Relaxed surfaces of HoCuP2 (P4/nmm)

Miller indices refer to the conventional cell with roughly a = 3.7 Å, c = 9.7 Å. A slab's termination, or an adsorbate's site, needn't be the most stable one. Unless it was free, the lattice is the bulk crystal's, which may come from another functional.

A (112) slab (8 Cu, 8 Ho and 16 P atoms), relaxed in RPBE with the first 16 atoms held:
32
Lattice="5.2938 0 0 0 11.143 0 0 0 23.1973" pbc="T T F"
P 2.647 9.351 9.999
Ho 0 4.416 10.343
P 1.323 1.799 10.434
P 3.97 1.799 10.434
Cu 1.323 7.371 10.434
Cu 3.97 7.371 10.434
Ho 0 10.325 10.525
P 2.647 5.39 10.869
P 0 8.093 12.328
Ho 2.647 3.158 12.672
P 1.323 0.542 12.763
P 3.97 0.542 12.763
Cu 1.323 6.113 12.763
Cu 3.97 6.113 12.763
Ho 2.647 9.068 12.854
P 0 4.133 13.198
P 0 10.528 7.576
Ho 2.647 0.34 8.196
Ho 2.647 5.514 8.213
Cu 1.273 8.64 8.186
Cu 4.021 8.64 8.186
P 1.13 2.861 8.316
P 4.164 2.861 8.316
P 0 6.638 8.297
P 2.647 6.846 14.9
P 1.517 10.622 14.881
P 3.777 10.622 14.881
Ho 0 2.001 15.001
Cu 1.374 4.844 15.012
Cu 3.92 4.844 15.012
Ho 0 7.97 14.984
P 2.647 2.956 15.621

A (112) slab with N added as an adsorbate (8 Cu, 8 Ho, 1 N and 16 P atoms), relaxed in RPBE with the first 16 atoms held:
33
Lattice="5.2938 0 0 0 11.143 0 0 0 23.1973" pbc="T T F"
P 0 10.528 6.326
Ho 2.647 0.34 6.946
Cu 1.273 8.64 6.936
Cu 4.021 8.64 6.936
Ho 2.647 5.514 6.963
P 0 6.638 7.047
P 1.13 2.861 7.066
P 4.164 2.861 7.066
P 2.647 9.351 8.749
Ho 0 4.416 9.093
P 1.323 1.799 9.184
P 3.97 1.799 9.184
Cu 1.323 7.371 9.184
Cu 3.97 7.371 9.184
Ho 0 10.325 9.275
P 2.647 5.39 9.619
P 5.266 7.991 11.085
Ho 2.667 3.068 11.48
Cu 3.936 6.035 11.542
Cu 1.355 6.062 11.549
P 1.249 0.518 11.628
P 4.276 0.41 11.819
Ho 2.593 8.977 11.786
P 0.028 4.071 12.007
P 2.672 6.593 13.636
Cu 1.377 4.686 13.827
Cu 3.934 4.655 13.796
Ho 0.016 7.639 13.814
N 1.278 9.341 13.847
P 3.986 10.508 13.815
P 1.763 10.881 13.84
Ho 0.015 1.99 13.911
P 2.65 2.858 14.533

A (112) slab with N added as an adsorbate (8 Cu, 8 Ho, 1 N and 16 P atoms), relaxed in RPBE with the first 16 atoms held:
33
Lattice="5.2938 0 0 0 11.143 0 0 0 23.1973" pbc="T T F"
P 0 10.528 6.326
Ho 2.647 0.34 6.946
Cu 1.273 8.64 6.936
Cu 4.021 8.64 6.936
Ho 2.647 5.514 6.963
P 0 6.638 7.047
P 1.13 2.861 7.066
P 4.164 2.861 7.066
P 2.647 9.351 8.749
Ho 0 4.416 9.093
P 1.323 1.799 9.184
P 3.97 1.799 9.184
Cu 1.323 7.371 9.184
Cu 3.97 7.371 9.184
Ho 0 10.325 9.275
P 2.647 5.39 9.619
P 5.276 7.993 11.078
Ho 2.667 3.067 11.483
Cu 3.938 6.041 11.528
Cu 1.362 6.058 11.526
P 1.255 0.519 11.65
Ho 2.616 8.991 11.76
P 4.31 0.337 11.869
P 0.021 4.086 12.021
P 2.667 6.677 13.617
Cu 1.393 4.698 13.819
Cu 3.923 4.697 13.805
Ho 0.036 7.524 13.792
N 0.861 9.56 13.834
P 1.811 10.94 13.786
Ho 5.292 2.018 13.934
P 4.413 10.301 13.864
P 2.665 2.875 14.533

A (112) slab (8 Cu, 8 Ho and 16 P atoms), relaxed in RPBE with the first 16 atoms held:
32
Lattice="5.2938 0 0 0 11.143 0 0 0 23.1973" pbc="T T F"
P 0 10.528 6.326
Ho 2.647 0.34 6.946
Cu 1.273 8.64 6.936
Cu 4.021 8.64 6.936
Ho 2.647 5.514 6.963
P 0 6.638 7.047
P 1.13 2.861 7.066
P 4.164 2.861 7.066
P 2.647 9.351 8.749
Ho 0 4.416 9.093
P 1.323 1.799 9.184
P 3.97 1.799 9.184
Cu 1.323 7.371 9.184
Cu 3.97 7.371 9.184
Ho 0 10.325 9.275
P 2.647 5.39 9.619
P 0 8.016 11.077
Ho 2.646 3.032 11.517
Cu 1.352 6.055 11.551
Cu 3.943 6.055 11.551
Ho 2.647 8.942 11.599
P 1.138 0.385 11.819
P 4.159 0.385 11.821
P 0 4.08 12.049
P 2.648 6.783 13.66
Cu 1.382 4.777 13.833
Cu 3.913 4.776 13.83
Ho 0.001 7.812 13.754
P 1.523 10.434 13.79
P 3.772 10.434 13.79
Ho 0.002 1.972 13.939
P 2.649 2.894 14.483
